Relaxed structures: P4/nmm PrOBr(001) on Fd-3m ZnGa2O4(100)

2 cells of PrOBr(001) on 1 of ZnGa2O4(100), with [1-10] along [011]; the film is strained by +1.4% and +1.4% in the plane and −2.1% along its normal. The learned potential PET-MAD placed the film on the substrate, for up to three pairs of terminations. DFT then relaxed up to 6 Å on each side of the interface, with the rest of the substrate held and the rest of the film rigid, and the same atoms of each slab alone.

The interface (12 Br, 18 Ga, 48 O, 12 Pr and 9 Zn atoms), relaxed in r2SCAN+rVV10:
99
Lattice="5.8848 0 0 0 5.8848 0 0 0 53.76" pbc="T T F"
O 1.332 3.342 6.805
O 4.409 5.254 7.193
Ga 5.814 4.226 7.276
Zn 2.412 2.984 8.272
Ga 4.343 5.882 8.994
O 5.83 1.241 9.122
O 2.846 1.336 9.211
O 0.041 4.487 9.209
O 2.821 4.586 9.348
Ga 1.335 0.024 9.438
Zn 5.871 2.815 10.275
O 4.246 0.009 11.154
O 1.597 0.03 11.316
Ga 2.969 1.47 11.306
Ga 2.954 4.426 11.306
O 1.618 2.926 11.39
O 4.271 2.94 11.39
Zn 5.804 0 12.351
O 2.942 1.605 13.285
O 2.942 4.279 13.285
Ga 1.471 2.942 13.38
Ga 4.414 2.942 13.38
O 0 1.605 13.475
O 0 4.279 13.475
Zn 2.942 0 14.421
O 1.337 2.942 15.366
O 4.548 2.942 15.366
Ga 0 1.471 15.461
Ga 0 4.414 15.461
O 1.337 0 15.556
O 4.548 0 15.556
Zn 2.942 2.942 16.501
O 0 1.337 17.447
O 0 4.548 17.447
Ga 1.471 0 17.541
Ga 4.414 0 17.541
O 2.942 1.337 17.636
O 2.942 4.548 17.636
Zn 0 2.942 18.582
O 1.605 0 19.527
O 4.279 0 19.527
Ga 2.942 1.471 19.622
Ga 2.942 4.414 19.622
O 1.605 2.942 19.717
O 4.279 2.942 19.717
Zn 0.003 5.819 20.661
O 2.952 1.622 21.609
O 2.944 4.268 21.611
O 5.875 1.6 21.713
Ga 1.463 2.954 21.706
Ga 4.423 2.964 21.684
O 0.001 4.244 21.84
Zn 3.056 5.88 22.704
Ga 5.84 1.354 23.605
O 1.294 2.841 23.7
O 4.547 2.861 23.733
O 1.38 0.011 23.789
O 4.63 5.836 23.829
Ga 5.824 4.346 23.983
Zn 2.918 2.562 24.752
Ga 1.698 5.783 25.631
O 0.456 4.484 25.838
O 2.839 1.19 26.044
Br 5.828 1.501 26.846
Br 3.33 4.153 26.82
Pr 0.182 4.283 28.349
Pr 3.131 1.368 28.422
O 1.65 2.836 29.546
O 1.652 5.755 29.496
O 4.6 5.752 29.543
O 4.603 2.84 29.568
Pr 0.185 1.347 30.694
Pr 3.124 4.302 30.714
Br 3.126 1.354 32.175
Br 0.184 4.296 32.175
Br 0.184 1.354 34.136
Br 3.126 4.297 34.136
Pr 3.125 1.355 35.605
Pr 0.183 4.298 35.605
O 1.654 2.827 36.763
O 4.595 2.826 36.762
O 1.653 5.769 36.762
O 4.597 5.769 36.763
Pr 0.184 1.357 37.92
Pr 3.126 4.3 37.92
Br 3.126 1.354 39.39
Br 0.184 4.296 39.39
Br 0.184 1.354 41.351
Br 3.126 4.297 41.351
Pr 3.128 1.358 42.839
Pr 0.186 4.301 42.839
O 1.659 2.827 44.032
O 4.6 2.828 44.031
O 1.658 5.77 44.031
O 4.601 5.769 44.032
Pr 0.187 1.359 45.217
Pr 3.129 4.302 45.217
Br 3.127 1.353 46.804
Br 0.184 4.295 46.804

The strained slab of P4/nmm PrOBr(001) alone (12 Br, 12 O and 12 Pr atoms), relaxed in r2SCAN+rVV10:
36
Lattice="5.8848 0 0 0 5.8848 0 0 0 33.6" pbc="T T F"
Br 0.175 1.345 6.834
Br 3.117 4.287 6.834
Pr 3.118 1.347 8.418
Pr 0.175 4.29 8.418
O 1.646 2.818 9.575
O 4.589 2.818 9.575
O 1.646 5.76 9.575
O 4.589 5.76 9.575
Pr 0.175 1.347 10.737
Pr 3.118 4.289 10.737
Br 3.117 1.346 12.213
Br 0.175 4.288 12.213
Br 0.175 1.346 14.174
Br 3.118 4.289 14.174
Pr 3.117 1.347 15.644
Pr 0.174 4.289 15.644
O 1.645 2.818 16.801
O 4.586 2.818 16.8
O 1.644 5.76 16.8
O 4.588 5.761 16.801
Pr 0.175 1.349 17.958
Pr 3.117 4.291 17.958
Br 3.117 1.346 19.428
Br 0.175 4.288 19.428
Br 0.175 1.346 21.389
Br 3.118 4.289 21.389
Pr 3.119 1.35 22.877
Pr 0.177 4.292 22.877
O 1.65 2.819 24.071
O 4.591 2.82 24.069
O 1.649 5.762 24.069
O 4.592 5.761 24.071
Pr 0.178 1.351 25.256
Pr 3.12 4.294 25.256
Br 3.118 1.345 26.842
Br 0.176 4.287 26.842

The interface (12 Br, 18 Ga, 48 O, 12 Pr and 9 Zn atoms), relaxed in r2SCAN+rVV10:
99
Lattice="5.8848 0 0 0 5.8848 0 0 0 53.76" pbc="T T F"
O 1.43 2.676 6.888
O 4.224 3.878 6.907
Ga 5.842 3.439 7.251
Zn 2.922 2.997 7.944
O 5.827 1.24 9.046
O 0.058 4.543 8.997
Ga 1.42 0.058 9.248
O 2.95 1.308 9.17
Ga 4.431 5.833 9.194
O 2.896 4.616 9.252
Zn 0.006 2.873 10.175
O 1.605 0.027 11.182
Ga 2.963 1.48 11.207
Ga 2.927 4.418 11.225
O 4.273 5.873 11.153
O 1.61 2.937 11.304
O 4.279 2.945 11.301
Zn 5.872 0.001 12.29
O 2.942 1.605 13.202
O 2.942 4.279 13.202
Ga 1.471 2.942 13.296
Ga 4.414 2.942 13.296
O 0 1.605 13.392
O 0 4.279 13.392
Zn 2.942 0 14.337
O 1.337 2.942 15.282
O 4.548 2.942 15.282
Ga 0 1.471 15.377
Ga 0 4.414 15.377
O 1.337 0 15.472
O 4.548 0 15.472
Zn 2.942 2.942 16.417
O 0 1.337 17.363
O 0 4.548 17.363
Ga 1.471 0 17.458
Ga 4.414 0 17.458
O 2.942 1.337 17.553
O 2.942 4.548 17.553
Zn 0 2.942 18.498
O 1.605 0 19.443
O 4.279 0 19.443
Ga 2.942 1.471 19.538
Ga 2.942 4.414 19.538
O 1.605 2.942 19.633
O 4.279 2.942 19.633
Zn 0.003 0.067 20.577
O 2.945 1.617 21.527
O 2.952 4.263 21.525
Ga 1.463 2.931 21.623
Ga 4.423 2.922 21.6
O 5.876 4.285 21.629
O 0.001 1.641 21.757
Zn 3.056 0.005 22.62
Ga 5.84 4.531 23.521
O 1.295 3.045 23.616
O 4.548 3.024 23.649
O 4.631 0.05 23.745
O 1.381 5.874 23.705
Ga 5.825 1.539 23.899
Zn 2.918 3.324 24.669
Ga 1.699 0.103 25.546
O 0.458 1.402 25.754
O 2.841 4.696 25.959
Br 3.332 1.733 26.736
Br 5.83 4.386 26.761
Pr 0.185 1.605 28.265
Pr 3.134 4.52 28.337
O 1.655 0.133 29.411
O 4.603 0.136 29.459
O 4.606 3.048 29.483
O 1.653 3.051 29.461
Pr 3.128 1.586 30.629
Pr 0.188 4.54 30.609
Br 0.187 1.592 32.09
Br 3.129 4.534 32.09
Br 3.13 1.592 34.051
Br 0.187 4.534 34.051
Pr 0.186 1.593 35.52
Pr 3.129 4.535 35.52
O 1.657 0.122 36.678
O 4.598 0.121 36.677
O 1.656 3.064 36.677
O 4.6 3.064 36.678
Pr 3.13 1.595 37.835
Pr 0.187 4.537 37.835
Br 0.187 1.592 39.305
Br 3.129 4.534 39.305
Br 3.13 1.592 41.266
Br 0.187 4.534 41.266
Pr 0.189 1.596 42.754
Pr 3.131 4.538 42.754
O 1.662 0.122 43.948
O 4.603 0.123 43.946
O 1.661 3.065 43.946
O 4.605 3.065 43.948
Pr 3.132 1.597 45.133
Pr 0.19 4.539 45.133
Br 0.188 1.59 46.719
Br 3.13 4.532 46.719
